Relaxed surfaces of HfMoV2O10 (Pmn21)

Miller indices refer to the conventional cell with roughly a = 5.6 Å, b = 12.0 Å, c = 7.0 Å. A slab's termination, or an adsorbate's site, needn't be the most stable one. Unless it was free, the lattice is the bulk crystal's, which may come from another functional.

A (010) slab (2 Hf, 2 Mo, 20 O and 4 V atoms), relaxed in r2SCAN+rVV10:
28
Lattice="5.5773 0 0 0 7.0097 0 0 0 28.1356" pbc="T T F"
O 2.789 3.723 7.722
V 2.789 3.875 9.285
O 1.287 4.704 9.804
O 4.29 4.704 9.804
O 2.789 2.314 10.039
Mo 0 5.692 10.784
O 1.28 6.955 10.964
O 4.297 6.955 10.964
Hf 2.789 1.153 11.642
O 0 4.841 12.376
O 1.374 2.346 12.63
O 4.203 2.346 12.63
V 0 3.169 13.122
O 2.789 6.904 13.363
O 0 3.399 14.773
V 2.789 6.674 15.013
O 1.415 5.851 15.506
O 4.163 5.851 15.506
O 2.789 1.337 15.76
Hf 0 4.658 16.493
O 1.509 3.451 17.172
O 4.069 3.451 17.172
Mo 2.789 2.187 17.351
O 0 5.819 18.097
O 1.501 1.199 18.331
O 4.076 1.199 18.331
V 0 0.37 18.85
O 0 0.219 20.414

A (010) slab with H added as an adsorbate (1 H, 2 Hf, 2 Mo, 20 O and 4 V atoms, net moment 1 μB), relaxed in r2SCAN+rVV10 with the first 22 atoms held:
29
Lattice="5.5773 0 0 0 7.0097 0 0 0 28.1356" pbc="T T F"
O 2.789 3.723 6.472
V 2.789 3.875 8.035
O 1.287 4.704 8.554
O 4.29 4.704 8.554
O 2.789 2.314 8.789
Mo 0 5.692 9.534
O 1.28 6.955 9.714
O 4.297 6.955 9.714
Hf 2.789 1.153 10.392
O 0 4.841 11.126
O 1.374 2.346 11.38
O 4.203 2.346 11.38
V 0 3.169 11.872
O 2.789 6.904 12.113
O 0 3.399 13.523
V 2.789 6.674 13.763
O 1.415 5.851 14.256
O 4.163 5.851 14.256
O 2.789 1.337 14.51
Hf 0 4.658 15.243
O 1.509 3.451 15.922
O 4.069 3.451 15.922
Mo 2.803 2.2 16.093
O 4.323 1.126 16.915
O 0.118 5.803 16.902
O 1.626 1.174 17.239
V 0.1 0.363 17.567
O 5.472 0.279 19.328
H 4.589 0.381 19.702

A (010) slab with H added as an adsorbate (1 H, 2 Hf, 2 Mo, 20 O and 4 V atoms, net moment 1 μB), relaxed in r2SCAN+rVV10 with the first 22 atoms held:
29
Lattice="5.5773 0 0 0 7.0097 0 0 0 28.1356" pbc="T T F"
O 2.789 3.723 6.472
V 2.789 3.875 8.035
O 1.287 4.704 8.554
O 4.29 4.704 8.554
O 2.789 2.314 8.789
Mo 0 5.692 9.534
O 1.28 6.955 9.714
O 4.297 6.955 9.714
Hf 2.789 1.153 10.392
O 0 4.841 11.126
O 1.374 2.346 11.38
O 4.203 2.346 11.38
V 0 3.169 11.872
O 2.789 6.904 12.113
O 0 3.399 13.523
V 2.789 6.674 13.763
O 1.415 5.851 14.256
O 4.163 5.851 14.256
O 2.789 1.337 14.51
Hf 0 4.658 15.243
O 1.509 3.451 15.922
O 4.069 3.451 15.922
Mo 3.079 1.994 16.176
O 4.586 0.944 16.631
H 1.678 3.96 16.732
O 0.402 5.635 16.953
O 1.876 1.205 17.346
V 0.323 0.256 17.568
O 5.519 0.213 19.096

A (010) slab with H added as an adsorbate (1 H, 2 Hf, 2 Mo, 20 O and 4 V atoms, net moment 1 μB), relaxed in HSE06+D4 with the first 22 atoms held:
29
Lattice="5.5773 0 0 0 7.0097 0 0 0 28.1356" pbc="T T F"
O 2.789 3.723 6.472
V 2.789 3.875 8.035
O 1.287 4.704 8.554
O 4.29 4.704 8.554
O 2.789 2.314 8.789
Mo 0 5.692 9.534
O 1.28 6.955 9.714
O 4.297 6.955 9.714
Hf 2.789 1.153 10.392
O 0 4.841 11.126
O 1.374 2.346 11.38
O 4.203 2.346 11.38
V 0 3.169 11.872
O 2.789 6.904 12.113
O 0 3.399 13.523
V 2.789 6.674 13.763
O 1.415 5.851 14.256
O 4.163 5.851 14.256
O 2.789 1.337 14.51
Hf 0 4.658 15.243
O 1.509 3.451 15.922
O 4.069 3.451 15.922
Mo 3.073 2.009 16.165
O 4.578 0.948 16.626
H 1.658 3.948 16.739
O 0.386 5.65 16.948
O 1.865 1.195 17.299
V 0.312 0.266 17.539
O 5.533 0.244 19.055

A (010) slab (2 Hf, 2 Mo, 20 O and 4 V atoms), relaxed in HSE06+D4 with the first 22 atoms held:
28
Lattice="5.5773 0 0 0 7.0097 0 0 0 28.1356" pbc="T T F"
O 2.789 3.723 6.472
V 2.789 3.875 8.035
O 1.287 4.704 8.554
O 4.29 4.704 8.554
O 2.789 2.314 8.789
Mo 0 5.692 9.534
O 1.28 6.955 9.714
O 4.297 6.955 9.714
Hf 2.789 1.153 10.392
O 0 4.841 11.126
O 1.374 2.346 11.38
O 4.203 2.346 11.38
V 0 3.169 11.872
O 2.789 6.904 12.113
O 0 3.399 13.523
V 2.789 6.674 13.763
O 1.415 5.851 14.256
O 4.163 5.851 14.256
O 2.789 1.337 14.51
Hf 0 4.658 15.243
O 1.509 3.451 15.922
O 4.069 3.451 15.922
Mo 2.789 2.199 16.084
O 0 5.857 16.821
O 1.507 1.217 17.054
O 4.07 1.217 17.054
V 0 0.399 17.565
O 0 0.254 19.111

A (010) slab with H added as an adsorbate (1 H, 2 Hf, 2 Mo, 20 O and 4 V atoms, net moment 1 μB), relaxed in HSE06+D4 with the first 22 atoms held:
29
Lattice="5.5773 0 0 0 7.0097 0 0 0 28.1356" pbc="T T F"
O 2.789 3.723 6.472
V 2.789 3.875 8.035
O 1.287 4.704 8.554
O 4.29 4.704 8.554
O 2.789 2.314 8.789
Mo 0 5.692 9.534
O 1.28 6.955 9.714
O 4.297 6.955 9.714
Hf 2.789 1.153 10.392
O 0 4.841 11.126
O 1.374 2.346 11.38
O 4.203 2.346 11.38
V 0 3.169 11.872
O 2.789 6.904 12.113
O 0 3.399 13.523
V 2.789 6.674 13.763
O 1.415 5.851 14.256
O 4.163 5.851 14.256
O 2.789 1.337 14.51
Hf 0 4.658 15.243
O 1.509 3.451 15.922
O 4.069 3.451 15.922
Mo 2.805 2.234 16.081
O 4.478 1.088 16.845
O 0.185 5.789 16.919
O 1.711 1.127 17.241
V 0.174 0.348 17.535
O 5.484 0.301 19.275
H 4.622 0.511 19.642
